Relaxed point defects in Cd2OS (I-42d)

Each is one defect in a periodic cell, named by the atoms that it adds and removes. Nearby atoms may have rearranged, and its site needn't be the most stable one. Unless it was free, the lattice is the bulk crystal's, which may come from another functional.

Ni in place of one Cd atom (Cd23NiO12S12, atomic moments summing to 1.9 μB), loosely relaxed in r2SCAN:
48
Lattice="2.7392 -8.2176 -5.4022 2.7392 8.2176 -5.4022 8.2176 -2.7392 5.4022" pbc="T T T"
O 5.5 -2.753 -8.073
Cd 6.869 -1.578 -6.78
Cd 4.178 1.647 -6.803
Cd 4.147 -3.865 -6.723
O 8.182 -2.738 -5.421
S 5.475 0.012 -5.368
O 2.797 2.727 -5.436
O 8.21 2.742 -5.388
S 5.51 5.442 -5.396
O 2.864 -8.104 -5.298
S 5.288 -5.606 -5.254
Ni 3.743 -6.846 -4.063
Cd 7.062 -4.147 -4.115
Cd 12.679 -4.067 -4.016
Cd 3.801 -1.379 -4.044
Cd 9.268 -1.372 -4.045
Cd 7.108 1.403 -4.011
Cd 3.842 4.09 -4.038
S 5.292 -8.079 -2.85
O 2.868 -5.588 -2.837
O 8.199 -5.474 -2.738
S 5.486 -2.73 -2.709
S 10.957 -2.725 -2.714
O 2.734 0.001 -2.684
O 8.213 0.015 -2.682
S 5.443 2.734 -2.603
Cd 6.775 -6.565 -1.427
Cd 4.123 -4.425 -1.402
Cd 9.579 -4.405 -1.375
Cd 9.626 1.091 -1.362
Cd 9.652 -9.852 -1.327
Cd 1.383 -1.077 -1.302
Cd 6.828 -1.072 -1.332
Cd 4.031 1.097 -1.262
Cd 6.873 4.407 -1.331
S 8.156 -8.218 -0.062
O 10.957 -5.489 -0.019
S 8.223 -2.742 -0.013
O 5.467 0.013 0.035
S 8.294 2.777 0.005
Cd 9.891 -6.914 1.296
Cd 9.908 -1.384 1.313
Cd 6.605 1.395 1.335
Cd 6.572 -4.099 1.361
Cd 4.343 -1.325 1.403
S 8.279 -5.481 2.684
O 5.493 -2.698 2.722
S 8.252 0.001 2.671

Ni in place of one Cd atom (Cd23NiO12S12, charge +2, atomic moments summing to 1.9 μB), loosely relaxed in r2SCAN:
48
Lattice="2.7392 -8.2176 -5.4022 2.7392 8.2176 -5.4022 8.2176 -2.7392 5.4022" pbc="T T T"
O 5.495 -2.758 -8.067
Cd 6.839 -1.6 -6.764
Cd 4.156 1.62 -6.806
Cd 4.125 -3.858 -6.732
S 10.864 0.003 -5.47
O 2.802 2.722 -5.455
O 8.169 -2.736 -5.43
S 5.492 0.023 -5.375
O 8.179 2.755 -5.4
S 5.494 5.444 -5.394
S 5.298 -5.659 -5.266
O 2.896 -8.008 -5.196
Ni 3.827 -6.837 -4.057
Cd 7.092 -4.133 -4.094
Cd 3.797 -1.377 -4.063
Cd 9.231 -1.351 -4.053
Cd 12.664 -4.054 -3.976
Cd 7.099 1.427 -3.989
Cd 3.819 4.085 -4.043
O 2.872 -5.668 -2.941
S 5.287 -8.05 -2.85
O 8.21 -5.485 -2.753
S 5.465 -2.75 -2.73
S 10.926 -2.704 -2.734
O 2.738 -0.007 -2.683
O 8.191 0.02 -2.677
S 5.427 2.757 -2.591
Cd 6.799 -6.508 -1.399
Cd 4.096 -4.423 -1.412
Cd 9.586 -4.401 -1.387
Cd 9.616 1.081 -1.363
Cd 9.641 -9.817 -1.319
Cd 1.392 -1.052 -1.284
Cd 6.839 -1.105 -1.336
Cd 4.094 1.044 -1.302
Cd 6.883 4.404 -1.309
O 10.955 -5.499 -0.027
S 8.223 -2.767 -0.005
O 5.484 -0.008 0.043
S 8.32 2.782 0.016
Cd 9.844 -6.895 1.274
Cd 9.923 -1.396 1.298
Cd 6.628 1.382 1.334
Cd 6.558 -4.104 1.37
Cd 4.376 -1.359 1.387
S 8.281 -5.457 2.711
O 5.498 -2.696 2.744
S 8.28 -0.016 2.675

Ni in place of one Cd atom (Cd23NiO12S12, charge +4), loosely relaxed in r2SCAN:
48
Lattice="2.7392 -8.2176 -5.4022 2.7392 8.2176 -5.4022 8.2176 -2.7392 5.4022" pbc="T T T"
O 5.481 -2.769 -8.039
Cd 6.859 -1.525 -6.876
Cd 4.112 -3.712 -6.67
Cd 3.732 1.306 -6.46
O 8.257 -2.578 -5.531
S 5.501 -0.001 -5.353
O 8.211 2.648 -5.393
S 5.493 5.314 -5.372
O 2.853 8.056 -5.296
Ni 3.626 -7.136 -4.259
S 5.059 -4.752 -4.348
Cd 7.919 -4.054 -4.11
Cd 9.233 -1.09 -4.139
Cd 12.57 -4.214 -3.989
Cd 3.771 -1.346 -4.048
Cd 3.746 4.041 -4.004
Cd 6.994 1.498 -3.939
O 3.788 -5.455 -3.565
S 5.183 -8.07 -3.128
S 5.457 -3.136 -3.109
S 10.866 -2.645 -2.906
O 8.252 -5.543 -2.697
O 8.147 0.091 -2.67
S 10.974 2.668 -2.673
O 2.766 -0.051 -2.598
S 5.311 2.772 -2.489
Cd 6.612 -6.563 -1.612
Cd 9.593 -4.276 -1.431
Cd 4.277 0.846 -1.364
Cd 6.902 4.401 -1.384
Cd 1.436 -1.236 -1.315
Cd 9.566 1.143 -1.285
Cd 4.154 -4.425 -1.236
Cd 7.117 -0.929 -1.101
S 8.056 -8.256 -0.356
O 10.89 -5.36 -0.032
S 8.197 -2.799 0.052
O 5.516 -0.09 0.117
O 10.816 -0.04 0.094
S 8.111 2.705 0.085
Cd 9.453 -6.662 0.888
Cd 6.55 -4.2 1.384
Cd 4.33 -1.448 1.393
Cd 9.801 -1.424 1.511
Cd 6.688 1.173 1.552
O 5.516 -2.754 2.695
S 8.347 -0.066 3.001
Cd 6.897 -1.804 4.117

Ni in place of one Cd atom (Cd23NiO12S12, charge -2, atomic moments summing to 1.8 μB), relaxed in r2SCAN:
48
Lattice="2.7392 -8.2176 -5.4022 2.7392 8.2176 -5.4022 8.2176 -2.7392 5.4022" pbc="T T T"
O 5.498 -2.748 -8.085
Cd 6.881 -1.591 -6.784
Cd 4.182 1.649 -6.781
Cd 4.155 -3.849 -6.727
S 10.89 -0.009 -5.456
O 8.182 -2.75 -5.418
S 5.483 0.001 -5.361
O 2.794 2.73 -5.431
O 8.209 2.732 -5.398
O 2.873 -8.109 -5.321
S 5.282 -5.611 -5.263
Ni 3.726 -6.823 -4.08
Cd 7.061 -4.146 -4.109
Cd 12.697 -4.049 -4.022
Cd 3.801 -1.39 -4.042
Cd 9.268 -1.396 -4.036
Cd 7.126 1.398 -4.006
Cd 3.844 4.093 -4.039
S 5.276 -8.068 -2.862
O 2.834 -5.581 -2.824
O 8.194 -5.478 -2.739
S 5.478 -2.745 -2.692
S 10.972 -2.736 -2.695
O 2.736 0.002 -2.697
O 8.219 0.004 -2.681
S 5.455 2.735 -2.607
Cd 6.781 -6.573 -1.427
Cd 4.102 -4.44 -1.393
Cd 9.569 -4.418 -1.373
Cd 9.621 1.087 -1.359
Cd 9.649 -9.859 -1.329
Cd 1.399 -1.075 -1.307
Cd 6.836 -1.071 -1.328
Cd 4.036 1.099 -1.276
Cd 6.886 4.423 -1.33
O 10.955 -5.492 -0.021
S 2.775 -2.764 0.01
S 8.225 -2.743 -0.004
O 5.468 0.014 0.02
S 8.301 2.785 0.009
Cd 9.886 -6.907 1.302
Cd 9.905 -1.369 1.323
Cd 6.596 1.401 1.321
Cd 6.554 -4.106 1.354
Cd 4.349 -1.301 1.413
S 8.275 -5.475 2.689
O 5.498 -2.693 2.708
S 8.246 0.012 2.674

Ni in place of one Cd atom (Cd23NiO12S12, charge -1, atomic moments summing to 1.3 μB), relaxed in r2SCAN:
48
Lattice="2.7392 -8.2176 -5.4022 2.7392 8.2176 -5.4022 8.2176 -2.7392 5.4022" pbc="T T T"
O 5.499 -2.75 -8.08
Cd 6.879 -1.586 -6.784
Cd 4.169 1.645 -6.786
Cd 4.154 -3.859 -6.726
S 10.892 -0.004 -5.458
O 8.184 -2.746 -5.42
S 5.479 0.003 -5.367
O 2.789 2.732 -5.431
O 8.209 2.735 -5.394
S 5.514 5.45 -5.389
O 2.876 -8.102 -5.305
S 5.284 -5.618 -5.262
Ni 3.726 -6.82 -4.064
Cd 7.066 -4.153 -4.115
Cd 12.692 -4.055 -4.021
Cd 3.805 -1.385 -4.041
Cd 9.266 -1.385 -4.042
Cd 7.115 1.399 -4.011
Cd 3.843 4.095 -4.041
S 5.283 -8.074 -2.864
O 2.832 -5.577 -2.817
O 8.199 -5.482 -2.738
S 5.485 -2.744 -2.705
S 10.965 -2.732 -2.706
O 2.736 0.002 -2.693
O 8.214 0.009 -2.682
S 5.449 2.737 -2.607
Cd 6.777 -6.572 -1.428
Cd 4.11 -4.43 -1.395
Cd 9.577 -4.415 -1.377
Cd 9.618 1.093 -1.361
Cd 9.654 -9.857 -1.323
Cd 1.394 -1.073 -1.301
Cd 6.831 -1.077 -1.332
Cd 4.039 1.098 -1.273
Cd 6.882 4.416 -1.333
O 10.958 -5.491 -0.019
S 8.227 -2.744 -0.012
O 5.471 0.011 0.025
S 8.297 2.784 0.009
Cd 9.883 -6.905 1.299
Cd 9.902 -1.376 1.319
Cd 6.603 1.395 1.326
Cd 6.565 -4.102 1.352
Cd 4.349 -1.313 1.412
S 8.275 -5.475 2.689
O 5.502 -2.697 2.715
S 8.249 0.005 2.676

Ni in place of one Cd atom (Cd23NiO12S12, charge +3, atomic moments summing to 2.6 μB), relaxed in r2SCAN:
48
Lattice="2.7392 -8.2176 -5.4022 2.7392 8.2176 -5.4022 8.2176 -2.7392 5.4022" pbc="T T T"
O 5.481 -2.769 -8.057
Cd 6.827 -1.608 -6.768
Cd 4.143 1.608 -6.802
Cd 4.112 -3.868 -6.723
S 10.853 0.003 -5.469
O 2.791 2.727 -5.463
O 8.166 -2.734 -5.439
S 5.493 0.019 -5.384
O 8.165 2.748 -5.405
S 5.481 5.446 -5.405
O 2.871 -8.006 -5.184
S 5.297 -5.702 -5.238
Ni 3.796 -6.833 -4.054
Cd 7.101 -4.13 -4.092
Cd 3.8 -1.382 -4.054
Cd 9.214 -1.346 -4.058
Cd 12.662 -4.053 -3.956
Cd 7.086 1.423 -3.985
Cd 3.813 4.089 -4.045
S 5.272 -8.012 -2.868
O 2.847 -5.668 -2.942
O 8.218 -5.494 -2.762
S 5.47 -2.762 -2.726
S 10.891 -2.717 -2.722
O 2.732 -0.008 -2.688
O 8.189 0.018 -2.666
S 5.417 2.762 -2.591
Cd 6.802 -6.5 -1.395
Cd 4.082 -4.427 -1.415
Cd 9.591 -4.439 -1.382
Cd 9.61 1.081 -1.365
Cd 9.623 -9.82 -1.324
Cd 6.832 -1.113 -1.332
Cd 1.387 -1.036 -1.282
Cd 4.099 1.035 -1.316
Cd 6.875 4.411 -1.321
O 10.95 -5.514 -0.006
S 8.239 -2.786 -0.004
O 5.485 -0.009 0.038
S 8.331 2.806 0.01
Cd 9.82 -6.894 1.286
Cd 9.928 -1.385 1.302
Cd 6.634 1.38 1.317
Cd 6.517 -4.1 1.351
Cd 4.358 -1.353 1.372
S 8.249 -5.422 2.707
O 5.487 -2.687 2.726
S 8.273 -0.022 2.678

Ni in place of one Cd atom (Cd63NiO32S32, charge +1, atomic moments summing to 2.7 μB), relaxed in r2SCAN:
128
Lattice="0 -10.9568 -10.8043 -10.9568 0 -10.8043 10.9568 0 -10.8043" pbc="T T T"
Cd -1.332 -9.34 -28.391
S 0.008 -10.948 -26.986
O -2.707 -8.237 -27.041
Cd -3.832 -9.576 -25.665
Cd -1.644 -6.857 -25.667
Cd 1.66 -9.57 -25.635
O -2.757 -10.953 -24.309
S -5.518 -8.224 -24.274
S -0.005 -8.215 -24.301
O -2.725 -5.476 -24.314
Cd -1.374 -9.877 -22.959
Cd 4.107 -9.866 -22.955
Cd -4.098 -6.57 -22.969
Cd 1.371 -6.565 -22.955
Cd -6.872 -9.875 -22.923
Cd -1.37 -4.381 -22.95
O -5.497 -10.953 -21.584
S -2.737 -8.215 -21.615
S 2.74 -8.215 -21.609
S 8.188 -8.237 -21.636
O -0.001 -5.476 -21.609
S -2.684 -2.695 -21.573
S 2.726 -2.724 -21.575
S -8.389 -8.362 -21.479
O -10.806 -10.751 -21.419
Ni -9.865 -9.586 -20.27
Cd -4.364 -9.591 -20.257
Cd 1.09 -9.59 -20.261
Cd 6.538 -9.587 -20.265
Cd -6.595 -6.87 -20.288
Cd -1.085 -6.85 -20.258
Cd 4.389 -6.842 -20.267
Cd -4.382 -4.116 -20.274
Cd 1.076 -4.124 -20.241
Cd -1.047 -1.305 -20.206
O -10.809 -8.43 -19.116
S -8.397 -10.804 -19.047
S 8.197 -10.945 -18.909
O -5.499 -8.223 -18.938
O 0.002 -8.22 -18.912
O 5.477 -8.211 -18.915
S -2.739 -5.479 -18.911
S 2.744 -5.48 -18.905
O 0.014 -2.72 -18.901
O 5.458 -2.719 -18.905
Cd -6.879 -9.298 -17.601
Cd -1.367 -9.3 -17.558
Cd 4.113 -9.312 -17.571
Cd -9.589 -7.178 -17.623
Cd -4.123 -7.138 -17.57
Cd 1.371 -7.137 -17.56
Cd 6.865 -7.141 -17.574
Cd -6.858 -3.838 -17.572
Cd -1.361 -3.83 -17.557
Cd -4.123 -1.661 -17.559
Cd 1.371 -1.617 -17.557
Cd 4.112 -3.843 -17.549
S -5.523 -10.947 -16.25
O -8.24 -8.226 -16.238
O -2.754 -8.225 -16.212
O 2.75 -8.222 -16.217
S -10.942 -5.519 -16.248
S -5.493 -5.486 -16.221
S 0.01 -5.481 -16.206
S 5.501 -5.49 -16.208
O -2.74 -2.738 -16.217
O 2.742 -2.716 -16.225
Cd -3.832 -9.603 -14.858
Cd 1.674 -9.609 -14.884
Cd -7.15 -6.851 -14.873
Cd -1.657 -6.852 -14.87
Cd 3.828 -6.851 -14.869
Cd -9.322 -4.11 -14.865
Cd -3.837 -4.111 -14.872
Cd 1.661 -4.106 -14.857
Cd 7.136 -4.105 -14.855
Cd -7.138 -1.376 -14.854
Cd -1.668 -1.373 -14.848
Cd 3.83 -1.366 -14.843
O -2.7 -10.939 -13.487
S -5.488 -8.225 -13.524
S 0.024 -8.222 -13.539
O -8.227 -5.472 -13.513
O -2.743 -5.481 -13.521
O 2.743 -5.497 -13.491
S -10.935 -2.703 -13.473
S -5.484 -2.739 -13.506
S 0.001 -2.739 -13.516
S 5.503 -2.72 -13.5
O -8.223 0 -13.485
O 2.738 0 -13.501
Cd -4.131 -6.553 -12.18
Cd 1.372 -6.59 -12.153
Cd -6.859 -4.381 -12.159
Cd -1.374 -4.392 -12.167
Cd 4.114 -4.369 -12.166
Cd 1.366 -1.089 -12.153
Cd -1.323 -9.833 -12.142
Cd -4.123 -1.086 -12.144
Cd 6.879 -1.073 -12.136
Cd -9.575 -1.046 -12.097
O -5.481 -5.465 -10.809
O 0.001 -5.498 -10.821
O 5.462 -5.497 -10.814
S -2.742 -2.744 -10.805
S 2.731 -2.748 -10.809
O -0.002 -0.001 -10.806
O 5.475 -0.008 -10.81
Cd -1.064 -6.917 -9.516
Cd 1.062 -4.107 -9.468
Cd -1.09 -1.37 -9.458
Cd 4.385 -1.379 -9.462
Cd -4.392 -4.104 -9.445
Cd -6.6 -1.342 -9.426
S -2.694 -5.524 -8.142
S 2.721 -5.501 -8.139
O 5.477 -2.754 -8.118
O -0.009 -2.745 -8.106
S -2.733 -0.004 -8.097
S 2.742 -0.007 -8.113
Cd -1.378 -3.839 -6.765
Cd 1.369 -1.654 -6.766
Cd -4.104 -1.648 -6.748
O -2.728 -2.738 -5.403
O 2.733 -2.749 -5.411
S 0.004 -0.003 -5.414
S 5.475 0 -5.398
Cd -1.635 -1.365 -4.051

Ni in place of one Cd atom (Cd23NiO12S12, charge +1, atomic moments summing to 2.7 μB), loosely relaxed in HSE06:
48
Lattice="2.7392 -8.2176 -5.4022 2.7392 8.2176 -5.4022 8.2176 -2.7392 5.4022" pbc="T T T"
O 5.494 -2.751 -8.072
Cd 4.103 -3.849 -6.753
Cd 4.141 1.601 -6.797
Cd 6.832 -1.598 -6.75
S 10.868 -0.003 -5.459
O 8.182 -2.732 -5.421
S 5.473 0.021 -5.372
O 2.796 2.723 -5.444
O 8.198 2.741 -5.394
S 5.49 5.437 -5.409
S 5.302 -5.616 -5.274
O 2.897 -8.016 -5.205
Ni 3.821 -6.841 -4.053
Cd 7.094 -4.117 -4.081
Cd 12.651 -4.061 -3.984
Cd 3.8 -1.37 -4.047
Cd 9.253 -1.36 -4.035
Cd 7.092 1.413 -4.001
Cd 3.832 4.087 -4.043
O 2.87 -5.669 -2.92
S 5.314 -8.086 -2.848
O 8.205 -5.481 -2.745
S 5.463 -2.755 -2.724
S 10.937 -2.728 -2.723
O 2.729 0.011 -2.681
O 8.198 0.025 -2.677
S 5.439 2.753 -2.602
Cd 6.806 -6.535 -1.4
Cd 4.116 -4.429 -1.404
Cd 9.571 -4.393 -1.369
Cd 9.612 1.094 -1.355
Cd 9.638 -9.808 -1.327
Cd 1.397 -1.064 -1.295
Cd 6.831 -1.101 -1.346
Cd 4.085 1.073 -1.303
Cd 6.882 4.401 -1.319
O 10.953 -5.487 -0.016
S 8.206 -2.75 -0.009
O 5.486 0.009 0.029
S 8.305 2.791 0.014
Cd 9.849 -6.896 1.27
Cd 9.898 -1.391 1.296
Cd 6.63 1.394 1.33
Cd 6.581 -4.112 1.368
Cd 4.387 -1.373 1.35
S 8.292 -5.476 2.716
O 5.504 -2.697 2.734
S 8.265 -0.016 2.668

Ni in place of one Cd atom (Cd23NiO12S12, atomic moments summing to 1.9 μB), relaxed in HSE06:
48
Lattice="2.7392 -8.2176 -5.4022 2.7392 8.2176 -5.4022 8.2176 -2.7392 5.4022" pbc="T T T"
O 5.499 -2.75 -8.079
Cd 6.869 -1.582 -6.778
Cd 4.162 1.641 -6.791
Cd 4.145 -3.866 -6.728
O 8.189 -2.733 -5.412
S 5.478 0.011 -5.377
O 2.782 2.73 -5.426
O 8.216 2.737 -5.394
S 5.511 5.439 -5.402
O 2.849 -8.129 -5.316
S 5.313 -5.587 -5.263
Ni 3.725 -6.848 -4.061
Cd 7.068 -4.137 -4.101
Cd 12.663 -4.078 -4.02
Cd 3.811 -1.376 -4.047
Cd 9.283 -1.366 -4.047
Cd 7.105 1.4 -4.02
Cd 3.85 4.095 -4.041
S 5.323 -8.099 -2.843
O 2.841 -5.573 -2.814
O 8.202 -5.477 -2.732
S 5.484 -2.726 -2.708
S 10.957 -2.729 -2.711
O 2.738 0.003 -2.686
O 8.216 0.017 -2.685
S 5.455 2.739 -2.62
Cd 6.787 -6.58 -1.422
Cd 4.13 -4.419 -1.404
Cd 9.577 -4.399 -1.37
Cd 9.62 1.1 -1.359
Cd 9.644 -9.847 -1.33
Cd 1.395 -1.089 -1.305
Cd 6.828 -1.073 -1.337
Cd 4.039 1.111 -1.272
Cd 6.869 4.405 -1.329
S 8.174 -8.215 -0.049
O 10.957 -5.486 -0.018
S 8.22 -2.737 -0.014
O 5.465 0.012 0.026
S 8.278 2.773 0.007
Cd 9.882 -6.898 1.304
Cd 9.894 -1.383 1.324
Cd 6.601 1.388 1.336
Cd 6.576 -4.102 1.355
Cd 4.347 -1.337 1.391
S 8.27 -5.477 2.689
O 5.493 -2.707 2.721
S 8.246 0.002 2.679

Ni in place of one Cd atom (Cd23NiO12S12, charge +2, atomic moments summing to 3.4 μB), loosely relaxed in HSE06:
48
Lattice="2.7392 -8.2176 -5.4022 2.7392 8.2176 -5.4022 8.2176 -2.7392 5.4022" pbc="T T T"
O 5.489 -2.761 -8.072
Cd 6.836 -1.605 -6.757
Cd 4.162 1.593 -6.789
Cd 4.114 -3.858 -6.74
S 10.879 0.007 -5.451
O 2.801 2.727 -5.457
O 8.184 -2.739 -5.425
S 5.467 0.003 -5.375
O 8.198 2.73 -5.399
S 5.485 5.426 -5.424
S 5.302 -5.616 -5.271
O 2.885 -8.007 -5.192
Cd 7.089 -4.127 -4.09
Cd 9.228 -1.347 -4.058
Ni 3.819 -6.838 -4.05
Cd 12.673 -4.046 -3.955
Cd 3.815 -1.377 -4.033
Cd 7.08 1.402 -4.008
Cd 3.842 4.086 -4.037
O 2.869 -5.671 -2.917
S 5.31 -8.09 -2.848
O 8.211 -5.492 -2.753
S 5.487 -2.765 -2.71
S 10.888 -2.728 -2.707
O 2.731 0.01 -2.684
O 8.204 0.023 -2.665
S 5.451 2.749 -2.604
Cd 6.795 -6.549 -1.413
Cd 4.119 -4.434 -1.408
Cd 9.581 -4.445 -1.373
Cd 9.62 1.087 -1.358
Cd 9.633 -9.81 -1.324
Cd 6.816 -1.092 -1.347
Cd 1.419 -1.04 -1.269
Cd 4.081 1.082 -1.304
Cd 6.872 4.412 -1.335
O 10.953 -5.494 -0.001
S 8.244 -2.763 -0.009
O 5.481 0.006 0.025
S 8.338 2.822 0.007
Cd 9.856 -6.899 1.287
Cd 6.534 -4.107 1.349
Cd 4.363 -1.365 1.346
Cd 9.925 -1.365 1.317
Cd 6.621 1.392 1.309
S 8.266 -5.418 2.711
O 5.506 -2.688 2.722
S 8.246 -0.01 2.659

Ni in place of one Cd atom (Cd23NiO12S12, charge +4), loosely relaxed in HSE06:
48
Lattice="2.7392 -8.2176 -5.4022 2.7392 8.2176 -5.4022 8.2176 -2.7392 5.4022" pbc="T T T"
O 5.477 -2.754 -8.042
Cd 6.863 -1.516 -6.876
Cd 4.106 -3.701 -6.685
Cd 3.709 1.294 -6.449
O 8.261 -2.583 -5.521
S 5.494 0.001 -5.359
O 8.209 2.647 -5.39
S 5.482 5.31 -5.373
O 2.846 8.049 -5.307
Ni 3.598 -7.136 -4.26
S 5.043 -4.724 -4.342
Cd 7.915 -4.061 -4.112
Cd 3.77 -1.332 -4.058
Cd 9.243 -1.088 -4.135
Cd 12.557 -4.213 -3.998
Cd 3.747 4.042 -3.997
Cd 6.981 1.487 -3.941
O 3.803 -5.434 -3.572
S 5.204 -8.073 -3.117
S 5.425 -3.138 -3.123
S 10.863 -2.651 -2.9
O 8.26 -5.535 -2.697
O 8.144 0.09 -2.668
S 10.979 2.659 -2.684
O 2.77 -0.056 -2.591
S 5.315 2.764 -2.5
Cd 6.633 -6.577 -1.593
Cd 9.591 -4.262 -1.424
Cd 4.28 0.849 -1.361
Cd 6.899 4.387 -1.384
Cd 1.432 -1.252 -1.319
Cd 9.568 1.15 -1.286
Cd 4.165 -4.419 -1.222
Cd 7.122 -0.923 -1.096
S 8.082 -8.255 -0.332
O 10.894 -5.349 -0.041
S 8.2 -2.791 0.056
O 5.518 -0.093 0.113
O 10.816 -0.041 0.102
S 8.112 2.704 0.083
Cd 9.481 -6.661 0.893
Cd 6.571 -4.206 1.377
Cd 4.326 -1.46 1.384
Cd 9.797 -1.423 1.516
Cd 6.693 1.176 1.552
O 5.509 -2.774 2.689
S 8.34 -0.064 3
Cd 6.889 -1.808 4.099

Ni in place of one Cd atom (Cd23NiO12S12, charge -2, atomic moments summing to 1.9 μB), relaxed in HSE06:
48
Lattice="2.7392 -8.2176 -5.4022 2.7392 8.2176 -5.4022 8.2176 -2.7392 5.4022" pbc="T T T"
O 5.498 -2.749 -8.082
Cd 6.872 -1.587 -6.779
Cd 4.173 1.645 -6.781
Cd 4.148 -3.854 -6.73
O 8.182 -2.742 -5.419
S 5.481 0.004 -5.363
S 10.907 0.001 -5.438
O 2.787 2.728 -5.429
O 8.212 2.734 -5.401
S 5.513 5.449 -5.389
O 2.859 -8.12 -5.32
S 5.307 -5.596 -5.269
Ni 3.721 -6.837 -4.069
Cd 7.067 -4.139 -4.104
Cd 12.682 -4.063 -4.021
Cd 3.804 -1.388 -4.048
Cd 9.279 -1.387 -4.044
Cd 7.125 1.4 -4.013
Cd 3.843 4.091 -4.039
S 5.312 -8.089 -2.849
O 2.829 -5.571 -2.82
O 8.193 -5.48 -2.741
S 5.484 -2.735 -2.7
S 10.966 -2.736 -2.701
O 2.739 0.001 -2.695
O 8.22 0.006 -2.689
S 5.466 2.741 -2.621
Cd 6.791 -6.575 -1.417
Cd 4.111 -4.43 -1.396
Cd 9.567 -4.413 -1.374
Cd 9.617 1.088 -1.36
Cd 9.639 -9.853 -1.329
Cd 1.402 -1.078 -1.305
Cd 6.839 -1.071 -1.332
Cd 4.042 1.104 -1.282
Cd 6.88 4.417 -1.326
O 10.953 -5.492 -0.023
S 8.222 -2.742 -0.006
O 5.465 0.01 0.017
S 8.289 2.78 0.01
Cd 9.877 -6.89 1.308
Cd 9.9 -1.372 1.328
Cd 6.593 1.392 1.324
Cd 6.559 -4.106 1.355
Cd 4.354 -1.318 1.402
S 8.266 -5.474 2.691
O 5.492 -2.7 2.714
S 8.241 0.008 2.674

Ni in place of one Cd atom (Cd23NiO12S12, charge +3, atomic moments summing to 1.1 μB), loosely relaxed in HSE06:
48
Lattice="2.7392 -8.2176 -5.4022 2.7392 8.2176 -5.4022 8.2176 -2.7392 5.4022" pbc="T T T"
O 5.5 -2.766 -8.03
Cd 6.867 -1.523 -6.85
Cd 4.13 -3.826 -6.734
Cd 3.711 1.331 -6.479
O 8.212 -2.603 -5.472
S 5.525 0.073 -5.412
O 8.219 2.707 -5.366
O 2.779 8.092 -5.403
S 5.454 5.363 -5.323
Ni 3.758 -7.163 -4.409
S 4.856 -5.244 -4.418
Cd 3.842 -1.333 -4.113
Cd 9.259 -1.129 -4.128
Cd 12.593 -4.208 -3.997
Cd 3.782 4.017 -3.991
Cd 7.457 -3.853 -3.91
Cd 7.021 1.499 -3.939
O 3.517 -5.244 -3.531
S 5.335 -8.038 -3.02
S 10.89 -2.678 -2.888
S 5.52 -2.683 -2.768
O 8.218 -5.465 -2.743
O 8.151 0.065 -2.679
S 11.014 2.559 -2.704
O 8.213 5.392 -2.695
O 2.737 -0.079 -2.642
S 5.319 2.727 -2.478
Cd 6.726 -6.52 -1.488
Cd 9.623 -4.339 -1.438
Cd 1.406 -1.296 -1.379
Cd 4.311 0.723 -1.445
Cd 6.969 -1.14 -1.277
Cd 9.533 1.086 -1.291
Cd 6.849 4.378 -1.296
Cd 4.305 -4.21 -1.21
S 8.141 -8.212 -0.235
O 10.993 -5.4 -0.078
S 8.252 -2.824 0.046
S 8.19 2.727 0.049
O 5.53 -0.109 0.091
O 10.829 -0.04 0.112
Cd 9.728 -6.773 1.013
Cd 6.638 -4.206 1.417
Cd 4.368 -1.45 1.405
Cd 6.618 1.301 1.415
Cd 9.769 -1.423 1.498
S 8.236 -0.031 2.872
Cd 6.824 -1.757 4.051
